Relaxed structures from a DFT study of the Σ9 (111)/(-1-15)[1-10] asymmetric tilt grain boundary in CsCl-type RuAl

They can include metastable forms and reference structures, such as a clean host or a free molecule. Learned potentials proposed many of the starting structures, and made any amorphous part.

One form of the boundary (100 Al and 100 Ru atoms), relaxed in r2SCAN:
200
Lattice="8.4373 0 -0.0004 2.1093 10.9604 -0.001 -2.0998 1.213 29.3647" pbc="T T T"
Al 0 0 0
Al 4.219 0 0
Al 4.216 7.301 0.009
Al 8.439 7.302 0.018
Ru 4.218 2.433 0.822
Ru 8.438 2.432 0.853
Ru 2.112 6.089 0.885
Ru 6.325 6.104 0.884
Ru 4.226 9.744 0.885
Ru 8.431 9.743 0.887
Al 2.111 1.217 1.703
Al 6.327 1.22 1.701
Al 4.225 4.866 1.684
Al 8.431 4.872 1.667
Al 2.109 8.521 1.697
Al 6.329 8.524 1.815
Ru 2.102 3.646 2.57
Ru 6.337 3.65 2.583
Ru 4.222 7.317 2.594
Ru 8.434 7.319 2.6
Ru 2.108 10.957 2.563
Ru 6.329 10.966 2.59
Al 4.218 2.435 3.401
Al 8.44 2.408 3.418
Al 2.115 6.088 3.48
Al 6.321 6.113 3.502
Al 4.263 9.722 3.504
Al 8.393 9.728 3.508
Ru 8.436 4.875 4.236
Ru 2.156 1.198 4.339
Ru 6.283 1.214 4.338
Ru 4.22 4.865 4.265
Ru 2.108 8.529 4.253
Ru 6.328 8.488 4.51
Al 2.141 3.632 5.05
Al 2.11 10.914 5.029
Al 6.298 3.688 5.067
Al 4.197 7.231 5.101
Al 8.457 7.229 5.113
Al 6.333 10.886 5.124
Ru 2.109 5.961 6.257
Ru 4.171 10.133 6.311
Ru 8.489 10.131 6.312
Ru 6.319 6.095 6.454
Ru 1.136 1.76 6.618
Ru 7.297 1.762 6.597
Al 4.219 4.294 6.602
Al 8.433 4.32 6.562
Al 2.113 8.452 6.567
Ru 4.22 1.62 6.996
Al 4.538 8.008 7.567
Al 8.144 8.004 7.583
Ru 2.131 3.669 7.817
Ru 6.3 3.672 7.819
Al 6.333 10.124 8
Al 2.115 10.453 8.069
Ru 8.445 5.728 8.451
Ru 4.208 5.751 8.477
Al 2.244 1.105 8.702
Al 6.204 1.108 8.696
Ru 2.124 7.553 8.826
Ru 6.334 7.585 9.07
Al 4.219 3.215 9.246
Al 0.001 3.279 9.24
Ru 4.21 9.684 9.424
Ru 8.455 9.685 9.424
Al 6.337 5.234 9.873
Al 2.099 5.251 9.9
Ru 4.224 0.771 10.067
Ru 0.005 0.857 10.053
Al 8.482 7.314 10.442
Al 4.189 7.322 10.458
Ru 2.108 2.828 10.636
Ru 6.335 2.827 10.636
Al 2.114 9.328 10.875
Al 6.332 9.341 10.937
Ru 4.223 4.869 11.255
Ru 8.437 4.873 11.273
Al 4.22 11.341 11.487
Al 8.444 11.342 11.486
Ru 2.113 6.925 11.852
Ru 6.335 6.913 11.853
Al 0.003 2.446 12.104
Al 4.222 2.428 12.079
Ru 4.214 8.946 12.391
Ru 8.452 8.944 12.387
Al 2.116 4.453 12.675
Al 6.326 4.451 12.684
Ru 2.113 10.956 12.921
Ru 6.333 10.96 12.943
Al 4.229 6.494 13.259
Al 8.436 6.497 13.263
Ru 2.116 2.014 13.518
Ru 6.329 2.009 13.522
Al 2.114 8.548 13.838
Al 6.333 8.54 13.832
Ru 4.22 4.045 14.107
Ru 0.004 4.051 14.11
Al 4.219 10.561 14.397
Al 8.444 10.563 14.406
Ru 2.115 6.087 14.675
Ru 6.33 6.084 14.69
Al 0.001 1.608 14.959
Al 4.226 1.61 14.968
Ru 4.225 8.125 15.258
Ru 8.441 8.12 15.255
Al 2.112 3.631 15.532
Al 6.331 3.623 15.526
Ru 2.117 10.162 15.843
Ru 6.329 10.157 15.846
Al 0.009 5.674 16.102
Al 4.216 5.677 16.106
Ru 2.112 1.211 16.422
Ru 6.333 1.215 16.443
Al 2.119 7.72 16.68
Al 6.329 7.718 16.689
Ru -0.006 3.227 16.978
Ru 4.232 3.225 16.974
Al 4.223 9.743 17.286
Al 8.442 9.725 17.26
Ru 6.333 5.246 17.512
Ru 2.111 5.258 17.512
Al 0.001 0.829 17.879
Al 4.225 0.83 17.878
Ru 0.008 7.298 18.092
Ru 4.222 7.302 18.11
Al 2.113 2.83 18.428
Al 6.331 2.843 18.489
Ru 2.111 9.344 18.729
Ru 6.337 9.343 18.728
Al 4.256 4.849 18.907
Al -0.037 4.857 18.922
Ru 8.441 11.314 19.312
Ru 4.221 11.4 19.297
Al 2.108 6.937 19.492
Al 6.347 6.92 19.465
Ru -0.01 2.485 19.941
Ru 4.236 2.487 19.941
Al 8.445 8.892 20.125
Al 4.227 8.956 20.119
Ru 2.111 4.586 20.294
Ru 6.322 4.618 20.539
Al 2.242 11.063 20.669
Al 6.201 11.065 20.662
Ru 0 6.443 20.914
Ru 4.238 6.42 20.887
Al 6.331 1.718 21.296
Al 2.113 2.047 21.364
Ru 2.145 8.499 21.545
Ru 6.314 8.502 21.548
Al 0.302 4.167 21.782
Al 3.907 4.163 21.797
Ru 4.225 10.551 22.369
Ru 7.31 10.411 22.747
Al 6.332 3.719 22.797
Al 0.013 7.851 22.802
Al 4.227 7.876 22.763
Ru 1.149 10.409 22.768
Ru 2.127 6.076 22.911
Ru -0.043 2.04 23.052
Ru 4.275 2.038 23.054
Ru 6.336 6.21 23.108
Al 2.113 1.284 24.241
Al 6.336 1.257 24.335
Al -0.012 4.942 24.252
Al 4.248 4.94 24.263
Al 2.147 8.483 24.298
Al 6.304 8.539 24.315
Ru 2.117 3.683 24.854
Ru 2.163 10.956 25.027
Ru 6.289 10.973 25.026
Ru 6.338 3.642 25.112
Ru 0.009 7.296 25.129
Ru 4.226 7.306 25.1
Al 0.052 2.443 25.856
Al 4.183 2.449 25.86
Al 2.124 6.058 25.863
Al 6.33 6.082 25.885
Al 0.006 9.763 25.946
Al 4.228 9.736 25.963
Ru 2.116 1.205 26.774
Ru 6.337 1.214 26.802
Ru 0.012 4.852 26.764
Ru 4.224 4.854 26.771
Ru 2.108 8.521 26.781
Ru 6.344 8.525 26.795
Al 2.117 3.647 27.55
Al 6.336 3.65 27.668
Al 0.014 7.299 27.698
Al 4.22 7.305 27.681
Al 2.118 10.951 27.664
Al 6.334 10.954 27.662
Ru 0.015 2.427 28.477
Ru 4.22 2.427 28.479
Ru 2.12 6.067 28.481
Ru 6.333 6.082 28.48
Ru 0.007 9.739 28.512
Ru 4.227 9.738 28.542
Al 0.006 4.869 29.347
Al 4.229 4.87 29.356

One form of the boundary (88 Al and 88 Ru atoms), relaxed in r2SCAN:
176
Lattice="8.4373 0 0.0003 2.1093 10.9604 0.0023 -0.0149 4.9024 25.9074" pbc="T T T"
Ru 3.165 5.5 0.008
Ru 9.504 9.139 0.048
Ru 5.261 9.138 0.053
Al 7.386 0.614 0.841
Al 1.062 4.259 0.801
Al 5.264 4.26 0.818
Al 7.385 7.894 0.823
Al 3.158 0.625 0.867
Al 3.162 7.914 0.966
Ru 3.157 3.048 1.746
Ru 7.386 3.042 1.697
Ru 5.271 6.71 1.749
Ru 7.382 10.348 1.693
Ru 9.497 6.708 1.758
Ru 3.165 10.358 1.751
Al 1.049 1.808 2.53
Al 5.276 1.813 2.524
Al 3.171 5.511 2.632
Al 7.378 5.476 2.599
Al 5.238 9.123 2.66
Al 9.529 9.112 2.66
Ru 5.273 4.249 3.396
Ru 1.057 4.261 3.373
Ru 7.381 7.924 3.387
Ru 5.301 11.577 3.491
Ru 9.463 11.557 3.478
Ru 3.169 7.878 3.676
Al 7.352 3.015 4.184
Al 3.198 3.072 4.224
Al 5.297 6.604 4.243
Al 3.162 10.263 4.245
Al 7.379 10.34 4.18
Al 9.472 6.611 4.257
Ru 7.384 5.337 5.379
Ru 5.377 9.549 5.459
Ru 9.383 9.543 5.455
Ru 3.171 5.494 5.622
Al 1.056 3.7 5.702
Al 5.276 3.708 5.739
Al 7.375 7.81 5.689
Ru 2.193 1.139 5.755
Ru 8.348 1.139 5.777
Ru 7.378 12.02 6.102
Al 1.364 7.43 6.709
Al 4.915 7.438 6.681
Ru 3.189 3.081 6.957
Ru 7.363 3.078 6.952
Al 3.151 9.597 7.075
Al 7.378 9.704 7.303
Ru 1.043 5.141 7.575
Ru 5.284 5.176 7.605
Al 5.394 11.483 7.843
Al 9.353 11.479 7.851
Ru 7.363 6.959 7.96
Ru 3.153 7.006 8.213
Al 5.272 2.642 8.375
Al 1.052 2.677 8.372
Ru 5.246 9.091 8.567
Ru 9.502 9.089 8.574
Al 3.15 4.649 8.995
Al 7.392 4.657 9.037
Ru 3.155 11.197 9.076
Ru 7.374 11.177 9.269
Al 0.998 6.713 9.576
Al 5.305 6.73 9.595
Ru 3.161 2.247 9.77
Ru 7.375 2.242 9.773
Al 7.373 8.7 10.017
Al 3.158 8.789 10.071
Ru 1.057 4.274 10.405
Ru 5.261 4.283 10.384
Al 5.225 10.755 10.608
Al 9.523 10.758 10.619
Ru 3.152 6.32 10.976
Ru 7.376 6.317 10.996
Al 3.155 12.794 11.202
Al 7.38 12.832 11.251
Ru 9.478 8.349 11.512
Ru 5.272 8.355 11.522
Al 3.164 3.878 11.835
Al 7.37 3.869 11.82
Ru 7.374 10.362 12.045
Ru 3.158 10.376 12.069
Al 1.056 5.903 12.404
Al 5.257 5.898 12.396
Ru 5.264 12.393 12.636
Ru 9.489 12.399 12.653
Al 3.154 7.933 12.944
Al 7.378 7.935 12.962
Ru 1.043 3.469 13.253
Ru 5.269 3.475 13.27
Al 5.276 9.97 13.511
Al 9.477 9.965 13.502
Ru 7.375 5.493 13.838
Ru 3.159 5.506 13.862
Al 3.162 11.999 14.086
Al 7.369 11.99 14.071
Ru 1.054 7.519 14.394
Ru 5.261 7.513 14.384
Al 3.152 3.036 14.656
Al 7.377 3.074 14.705
Ru 7.381 9.548 14.93
Ru 3.157 9.551 14.911
Al 1.01 5.11 15.288
Al 5.308 5.113 15.298
Ru 5.272 11.585 15.522
Ru 9.476 11.594 15.502
Al 7.375 7.079 15.835
Al 3.159 7.168 15.889
Ru 3.158 13.626 16.133
Ru 7.371 13.621 16.136
Al 5.228 9.138 16.311
Al 9.534 9.155 16.331
Ru 3.158 4.692 16.637
Ru 7.378 4.671 16.831
Al 3.141 11.211 16.869
Al 7.382 11.219 16.912
Ru 1.03 6.779 17.332
Ru 5.287 6.777 17.34
Al 5.26 13.226 17.531
Al 9.481 13.191 17.534
Ru 7.38 8.862 17.693
Ru 3.17 8.909 17.946
Al 1.18 4.39 18.056
Al 5.138 4.385 18.064
Ru 5.249 10.692 18.302
Ru 9.49 10.727 18.331
Al 3.155 6.164 18.603
Al 7.381 6.271 18.832
Ru 7.343 12.787 18.949
Ru 3.17 12.79 18.954
Al 5.617 8.431 19.226
Al 9.169 8.438 19.198
Ru 3.155 3.848 19.805
Ru 2.185 14.729 20.13
Al 3.158 8.058 20.218
Al 5.257 12.161 20.168
Al 9.476 12.168 20.205
Ru 8.34 14.729 20.151
Ru 7.362 10.374 20.285
Ru 5.156 6.319 20.447
Ru 1.15 6.325 20.452
Ru 3.148 10.531 20.528
Al 1.06 9.257 21.65
Al 3.154 5.528 21.726
Al 7.371 5.605 21.661
Al 5.235 9.264 21.663
Al 7.335 12.796 21.683
Al 3.181 12.853 21.723
Ru 7.364 7.99 22.231
Ru 1.069 4.311 22.429
Ru 5.232 4.291 22.415
Ru 3.151 7.945 22.519
Ru 5.26 11.62 22.511
Ru 9.475 11.607 22.533
Al 5.295 6.745 23.246
Al 1.003 6.756 23.246
Al 3.155 10.392 23.307
Al 7.361 10.357 23.275
Al 5.257 14.055 23.382
Al 9.483 14.06 23.376
Ru 1.036 9.16 24.148
Ru 3.151 5.52 24.213
Ru 7.368 5.51 24.156
Ru 5.262 9.158 24.158
Ru 3.146 12.827 24.209
Ru 7.376 12.82 24.161
Al 7.371 7.954 24.941
Al 7.374 15.244 25.039
Al 3.147 7.974 25.083
Al 5.269 11.608 25.089
Al 9.47 11.609 25.106
Al 3.146 15.254 25.065
Ru 1.029 6.729 25.859
Ru 5.272 6.73 25.854
Ru 7.367 10.368 25.899

One form of the boundary (104 Al and 104 Ru atoms), relaxed in r2SCAN:
208
Lattice="8.4373 0 0.0006 -2.1093 10.9604 -0.0007 -4.244 -4.7131 30.4057" pbc="T T T"
Al -1.055 5.48 0
Al 3.164 5.48 0
Al 1.058 9.138 0.025
Al 5.276 9.132 0.019
Ru 1.053 4.26 0.82
Ru 5.275 4.265 0.838
Ru 3.151 0.602 0.88
Ru 7.392 0.602 0.86
Ru -1.056 7.932 0.909
Ru 3.17 7.922 0.902
Al 3.164 3.051 1.638
Al 7.381 3.05 1.635
Al 1.052 6.698 1.703
Al 3.162 10.346 1.698
Al 5.279 6.7 1.764
Al -1.055 10.347 1.795
Ru 1.05 1.806 2.58
Ru 5.274 1.822 2.574
Ru -1.06 5.491 2.591
Ru 3.174 5.488 2.572
Ru 1.049 9.138 2.628
Ru 5.279 9.136 2.625
Al 1.056 4.281 3.36
Al 5.272 4.298 3.39
Al 3.135 0.562 3.517
Al 7.411 0.562 3.503
Al -1.079 7.939 3.533
Al 3.187 7.908 3.506
Ru -1.067 3.011 4.167
Ru 3.176 3.009 4.17
Ru 5.28 -0.612 4.278
Ru 1.054 6.739 4.256
Ru 5.273 6.669 4.42
Ru 1.046 -0.628 4.546
Al 1.054 1.797 5.139
Al 5.277 1.797 5.11
Al -1.019 5.524 5.114
Al 3.111 5.478 5.073
Al 1.052 9.101 5.16
Al 5.276 9.096 5.151
Ru 1.035 4.244 5.875
Ru 3.255 0.746 6.328
Ru -1.165 0.665 6.356
Ru 3.294 7.724 6.429
Al -0.978 3.146 6.529
Al 3.062 3.189 6.532
Al 5.231 -0.808 6.595
Al 1.045 6.508 6.632
Ru -1.155 7.85 6.604
Al 5.257 5.622 6.714
Al 1.065 -0.163 7.208
Ru 5.26 3.001 7.433
Ru 0.987 9.309 7.646
Ru 1.043 2.266 7.812
Al 5.271 9.392 7.812
Ru -0.977 5.169 7.949
Ru 3.054 5.183 7.969
Al 5.301 0.763 8.496
Ru 5.253 7.13 8.608
Ru 1.038 7.158 8.843
Ru 3.097 9.142 9.04
Al -1.145 2.73 9.058
Al 3.231 2.734 9.059
Ru -1.053 9.058 9.089
Al 5.261 4.724 9.449
Ru 3.027 0.24 9.491
Al 1.037 4.653 9.491
Ru -0.907 0.246 9.554
Al -1.126 6.701 10.074
Al 3.203 6.743 10.08
Ru 1.057 2.29 10.374
Ru 5.258 2.296 10.383
Al -3.195 8.788 10.616
Al 1.04 8.886 10.671
Ru -1.06 4.326 10.936
Ru 3.147 4.346 10.931
Al 5.276 -0.147 11.1
Al 1.055 -0.157 11.157
Ru 1.036 6.377 11.478
Ru 5.259 6.353 11.488
Al -1.055 1.862 11.758
Al 3.149 1.894 11.776
Ru -1.074 8.394 12.025
Ru 3.148 8.42 12.029
Al 5.258 3.944 12.363
Al 1.047 3.95 12.364
Ru -1.065 -0.536 12.575
Ru 3.16 -0.504 12.596
Al -1.069 5.969 12.933
Al 3.149 5.981 12.926
Ru 1.045 1.494 13.19
Ru 5.265 1.487 13.172
Al -3.18 7.99 13.477
Al 1.039 8.002 13.48
Ru -1.064 3.519 13.77
Ru 3.15 3.534 13.781
Al 1.041 -0.945 14.032
Al 5.27 -0.935 14.045
Ru -3.18 5.559 14.354
Ru 1.043 5.566 14.357
Al -1.071 1.076 14.614
Al 3.16 1.097 14.63
Ru -1.064 7.59 14.928
Ru 3.146 7.599 14.923
Al -3.176 3.123 15.203
Al 1.043 3.123 15.203
Ru -1.06 -1.353 15.483
Ru 3.151 -1.345 15.478
Al -1.074 5.149 15.775
Al 3.157 5.17 15.791
Ru 1.044 0.68 16.049
Ru 5.266 0.687 16.052
Al -3.184 7.18 16.36
Al 1.045 7.191 16.374
Ru -1.064 2.712 16.624
Ru 3.15 2.727 16.636
Al 1.047 -1.757 16.926
Al 5.266 -1.744 16.929
Ru -3.178 4.759 17.233
Ru 1.042 4.751 17.216
Al -1.063 0.265 17.479
Al 3.155 0.277 17.473
Ru -1.074 6.749 17.81
Ru 3.151 6.782 17.831
Al -3.172 2.302 18.043
Al 1.039 2.295 18.042
Ru -1.062 -2.174 18.377
Ru 3.16 -2.149 18.381
Al -1.063 4.352 18.63
Al 3.142 4.384 18.648
Ru -3.173 -0.107 18.918
Ru 1.05 -0.131 18.927
Al 1.031 6.403 19.248
Al -3.19 6.393 19.306
Ru -1.061 1.9 19.475
Ru 3.146 1.92 19.47
Al 1.046 -2.64 19.734
Al 5.281 -2.542 19.789
Ru -3.172 3.95 20.023
Ru 1.029 3.955 20.032
Al -1.116 -0.497 20.325
Al 3.212 -0.455 20.332
Al 1.049 1.593 20.915
Ru -0.941 6.006 20.915
Ru 2.994 5.999 20.852
Al -3.175 1.522 20.957
Ru 3.139 -2.812 21.317
Al -1.145 3.512 21.347
Al 3.231 3.516 21.347
Ru -1.011 -2.896 21.365
Ru 1.048 -0.912 21.563
Ru -3.167 -0.884 21.798
Al -3.215 5.483 21.91
Ru -0.968 1.063 22.437
Ru 3.063 1.076 22.457
Al -3.185 -3.146 22.593
Ru 1.043 3.98 22.594
Ru 1.099 -3.063 22.759
Ru -3.174 3.245 22.973
Al 1.021 6.409 23.198
Al -3.171 0.624 23.692
Ru 3.241 -1.604 23.802
Al 1.041 -0.262 23.774
Al -3.145 7.053 23.811
Al -0.976 3.057 23.873
Al 3.064 3.1 23.877
Ru -1.208 -1.478 23.977
Ru 3.251 5.58 24.05
Ru -1.169 5.5 24.078
Ru 1.051 2.001 24.53
Al 1.034 -2.856 25.245
Al -3.19 -2.85 25.255
Al 3.105 0.722 25.292
Al -1.025 0.768 25.332
Al -3.191 4.449 25.296
Al 1.032 4.449 25.266
Ru 1.04 6.874 25.86
Ru -3.187 -0.423 25.986
Ru 1.032 -0.493 26.15
Ru -3.194 6.858 26.128
Ru -1.09 3.236 26.235
Ru 3.153 3.235 26.239
Al -1.101 -1.662 26.9
Al 3.165 -1.693 26.873
Al -5.325 5.683 26.903
Al -1.049 5.684 26.889
Al -3.186 1.948 27.016
Al 1.03 1.965 27.046
Ru -3.193 -2.89 27.78
Ru 1.038 -2.892 27.777
Ru -1.087 0.758 27.834
Ru 3.147 0.755 27.815
Ru -3.188 4.424 27.832
Ru 1.036 4.439 27.826
Al 3.141 -4.101 28.611
Al -3.193 -0.454 28.641
Al -1.076 -4.101 28.708
Al 1.034 -0.452 28.702
Al -5.295 3.196 28.771
Al -1.078 3.195 28.768
Ru -1.084 -1.676 29.504
Ru 3.143 -1.686 29.497
Ru -5.306 5.644 29.546
Ru -1.065 5.644 29.525
Ru -3.189 1.981 29.568
Ru 1.034 1.986 29.585
Al -3.19 -2.887 30.387
Al 1.029 -2.892 30.381

One form of the boundary (48 Al and 48 Ru atoms), relaxed in r2SCAN:
96
Lattice="4.2186 0 -0.0005 2.1093 10.9604 0.0033 -0.4003 -0.5051 28.1596" pbc="T T T"
Al 1.059 1.816 0.027
Al 3.164 5.48 0
Ru 3.159 7.903 0.812
Ru 3.167 0.63 0.897
Ru 1.057 4.252 0.898
Al 3.161 10.348 1.631
Al 5.267 6.699 1.718
Al 3.174 3.035 1.833
Ru 1.069 1.838 2.621
Ru 3.16 5.467 2.55
Ru 5.261 9.138 2.556
Al 3.142 7.86 3.392
Al 3.176 0.634 3.492
Al 1.069 4.228 3.517
Ru 3.161 10.302 4.153
Ru 5.247 6.699 4.318
Ru 3.219 3.041 4.56
Al 3.131 5.485 4.999
Al 1.119 1.658 5.077
Al 5.244 9.034 5.07
Ru 3.172 0.583 6.222
Ru 1.008 4.88 6.209
Al 3.098 9.857 6.453
Ru 3.041 7.337 6.643
Al 0.499 2.748 7.267
Ru 5.165 9.248 7.625
Al 3.025 4.856 7.74
Al 5.124 6.755 8.141
Ru 0.889 0.458 8.18
Ru 2.78 2.318 8.598
Al 3.031 8.851 8.968
Ru 0.872 4.389 9.162
Al 2.994 -0.057 9.565
Ru 2.986 6.447 9.7
Al 0.759 2.019 10.147
Ru 5.112 8.444 10.342
Al 2.97 4.027 10.617
Ru 2.972 10.507 10.946
Al 5.083 6.03 11.162
Ru 2.923 1.596 11.514
Al 2.991 8.058 11.774
Ru 0.846 3.628 12.082
Al 5.081 10.095 12.365
Ru 2.966 5.64 12.626
Al 0.83 1.183 12.947
Ru 5.088 7.654 13.206
Al 2.951 3.214 13.516
Ru 2.974 9.693 13.796
Al 5.071 5.232 14.079
Ru 2.95 0.772 14.364
Al 2.973 7.25 14.644
Ru 0.836 2.811 14.954
Al 5.095 9.281 15.213
Ru 2.958 4.824 15.534
Al 0.843 0.369 15.795
Ru 5.079 6.836 16.078
Al 2.933 2.406 16.386
Ru 3.001 8.868 16.646
Al 0.841 4.434 16.997
Ru 2.952 -0.042 17.214
Al 2.954 6.438 17.542
Ru 0.812 2.02 17.818
Al 5.165 8.445 18.013
Ru 2.938 4.017 18.46
Al 2.93 10.522 18.595
Ru 5.052 6.075 18.998
Al 2.893 1.613 19.192
Ru 3.144 8.146 19.561
Al 0.8 3.709 20.019
Ru 5.035 10.006 19.98
Al 2.899 5.608 20.42
Ru 0.759 1.216 20.535
Al 5.425 7.716 20.893
Ru 2.883 3.128 21.517
Al 2.826 0.607 21.706
Ru 2.752 9.882 21.937
Ru 4.916 5.584 21.951
Al 0.68 1.431 23.09
Al 4.805 8.807 23.083
Al 2.793 4.98 23.16
Ru 2.705 7.423 23.6
Ru 0.677 3.765 23.842
Ru 2.763 0.163 24.006
Al 4.856 6.237 24.643
Al 2.748 9.83 24.668
Al 2.782 2.604 24.768
Ru 4.856 8.627 25.539
Ru 0.663 1.326 25.603
Ru 2.764 4.997 25.61
Al 2.75 7.43 26.327
Al 0.657 3.766 26.442
Al 2.764 0.116 26.528
Ru 2.766 2.561 27.348
Ru 4.867 6.212 27.261
Ru 2.758 9.834 27.263
Al 4.866 8.648 28.132

One form of the boundary (44 Al and 44 Ru atoms), relaxed in r2SCAN:
88
Lattice="4.2186 0 0 2.1093 10.9604 0.0039 2.1093 -0.0351 25.7598" pbc="T T T"
Al 0 0 0
Al 2.109 3.623 0.137
Ru 2.109 6.076 0.814
Ru 4.219 9.756 0.837
Ru 4.219 2.43 0.901
Al 2.109 8.541 1.665
Al 2.109 1.231 1.801
Al 4.219 4.812 1.806
Ru 4.219 7.278 2.426
Ru 4.219 0.02 2.571
Ru 2.109 3.625 2.762
Al 4.219 2.412 3.406
Al 2.109 6.043 3.364
Al 4.219 9.734 3.406
Ru 2.109 8.427 4.206
Ru 4.219 4.894 4.51
Ru 2.109 1.253 4.757
Al 4.219 7.338 4.845
Al 6.328 10.695 4.929
Al 2.109 4.04 5.459
Al 4.219 2.665 6.022
Ru 2.109 6.47 6.052
Ru 4.219 9.511 6.195
Ru 4.219 0.528 7.074
Ru 2.109 2.45 7.396
Al 4.219 7.152 7.379
Ru 4.219 4.683 7.582
Al 6.328 9.036 7.685
Al 2.109 0.11 8.362
Ru 2.109 6.646 8.622
Al 4.219 2.296 8.883
Ru 4.219 8.71 9.206
Al 2.109 4.219 9.256
Ru 6.328 10.727 9.759
Al 4.219 6.251 10.019
Ru 2.109 1.845 10.289
Al 6.328 8.297 10.623
Ru 4.219 3.866 10.826
Al 4.219 10.35 11.19
Ru 2.109 5.835 11.413
Al 4.219 1.414 11.722
Ru 4.219 7.896 12.044
Al 2.109 3.452 12.305
Ru 6.328 9.923 12.606
Al 4.219 5.467 12.88
Ru 2.109 1.011 13.154
Al 6.328 7.483 13.455
Ru 4.219 3.038 13.716
Al 4.219 9.52 14.038
Ru 6.328 5.099 14.347
Al 4.219 0.584 14.57
Ru 4.219 7.069 14.934
Al 2.109 2.638 15.137
Ru 6.328 9.089 15.471
Al 4.219 4.683 15.741
Ru 2.109 0.208 16.001
Al 6.328 6.715 16.504
Ru 4.219 2.224 16.554
Al 4.219 8.638 16.877
Ru 6.328 4.288 17.138
Al 6.328 10.824 17.398
Al 2.109 1.898 18.075
Ru 4.219 6.251 18.178
Al 4.219 3.782 18.381
Ru 6.328 8.484 18.364
Ru 4.219 10.407 18.686
Ru 4.219 1.424 19.565
Ru 6.328 4.465 19.708
Al 4.219 8.27 19.738
Al 6.328 6.894 20.301
Al 2.109 0.24 20.83
Al 4.219 3.596 20.914
Ru 6.328 9.681 21.003
Ru 4.219 6.04 21.25
Ru 6.328 2.507 21.554
Al 4.219 1.2 22.353
Al 6.328 4.891 22.395
Al 4.219 8.522 22.354
Ru 6.328 7.31 22.997
Ru 4.219 10.914 23.189
Ru 4.219 3.656 23.334
Al 4.219 6.122 23.954
Al 6.328 9.703 23.959
Al 6.328 2.393 24.095
Ru 4.219 1.178 24.923
Ru 6.328 4.859 24.946
Ru 4.219 8.504 24.859
Al 6.328 7.312 25.622

One form of the boundary (51 Al and 51 Ru atoms), relaxed in r2SCAN:
102
Lattice="4.2186 0 0 2.1093 10.9604 -0.0023 0 4.1224 30.1288" pbc="T T T"
Ru 2.109 0 0
Ru 2.109 7.31 0.023
Al 2.109 2.44 0.882
Al 4.219 6.081 0.865
Al 2.109 9.745 0.877
Ru 4.219 1.213 1.705
Ru 2.109 4.881 1.72
Ru 4.219 8.523 1.695
Al 4.219 3.655 2.547
Al 2.109 7.306 2.629
Al 4.219 10.962 2.612
Ru 2.109 2.452 3.462
Ru 4.219 6.079 3.455
Ru 2.109 9.738 3.459
Al 4.219 1.202 4.241
Al 4.219 8.519 4.202
Al 2.109 4.895 4.308
Ru 4.219 3.632 5.157
Ru 2.109 7.321 5.302
Ru 4.219 10.946 5.264
Al 2.109 2.44 6.044
Al 4.219 6.049 6.007
Al 2.109 9.754 6.064
Ru 4.219 1.211 6.781
Ru 4.219 8.522 6.781
Ru 2.109 4.797 6.978
Ru 4.219 3.807 7.785
Al 2.109 7.242 7.84
Al 4.219 10.889 7.934
Al 4.219 1.632 9.082
Ru 4.219 8.128 9.09
Ru 2.109 10.124 9.332
Al 2.109 3.719 9.411
Al 4.219 5.691 9.775
Ru 4.219 12.167 10.226
Al 2.109 7.752 10.527
Ru 4.219 3.346 10.758
Al 4.219 9.783 11.026
Ru 2.109 5.325 11.377
Al 2.109 11.774 11.635
Ru 4.219 7.289 11.856
Al 2.109 2.868 12.218
Ru 2.109 9.374 12.459
Al 4.219 4.896 12.803
Ru 4.219 11.377 13.063
Al 2.109 6.952 13.36
Ru 4.219 2.46 13.637
Al 4.219 8.933 13.884
Ru 2.109 4.503 14.225
Al 2.109 10.989 14.49
Ru 4.219 6.521 14.794
Al 4.219 13.018 15.063
Ru 2.109 8.556 15.336
Al 4.219 4.088 15.64
Ru 4.219 10.574 15.905
Al 2.109 6.143 16.245
Ru 2.109 12.617 16.492
Al 4.219 8.124 16.77
Ru 2.109 3.699 17.067
Al 2.109 10.18 17.327
Ru 4.219 5.702 17.671
Al 4.219 12.208 17.912
Ru 2.109 7.788 18.274
Al 4.219 3.302 18.494
Ru 4.219 9.752 18.752
Al 2.109 5.294 19.103
Ru 2.109 11.731 19.372
Al 4.219 7.324 19.603
Ru 2.109 2.91 19.904
Al 2.109 9.385 20.355
Al 4.219 11.357 20.718
Ru 4.219 4.952 20.798
Ru 2.109 6.949 21.039
Al 2.109 13.444 21.048
Al 2.109 4.188 22.195
Al 4.219 7.835 22.29
Ru 2.109 11.27 22.344
Ru 4.219 10.279 23.151
Ru 2.109 6.555 23.349
Ru 2.109 13.866 23.348
Al 4.219 5.323 24.066
Al 2.109 9.028 24.123
Al 4.219 12.636 24.085
Ru 4.219 7.756 24.828
Ru 2.109 4.131 24.866
Ru 2.109 11.444 24.973
Al 4.219 10.182 25.822
Al 2.109 6.557 25.927
Al 2.109 13.874 25.888
Ru 4.219 5.338 26.671
Ru 2.109 8.997 26.675
Ru 4.219 12.625 26.668
Al 2.109 4.114 27.518
Al 4.219 7.771 27.501
Al 2.109 11.421 27.583
Ru 2.109 6.554 28.434
Ru 4.219 10.196 28.409
Ru 2.109 13.864 28.425
Al 4.219 12.636 29.247
Al 4.219 5.331 29.253
Al 2.109 8.995 29.265
Ru 4.219 7.767 30.107
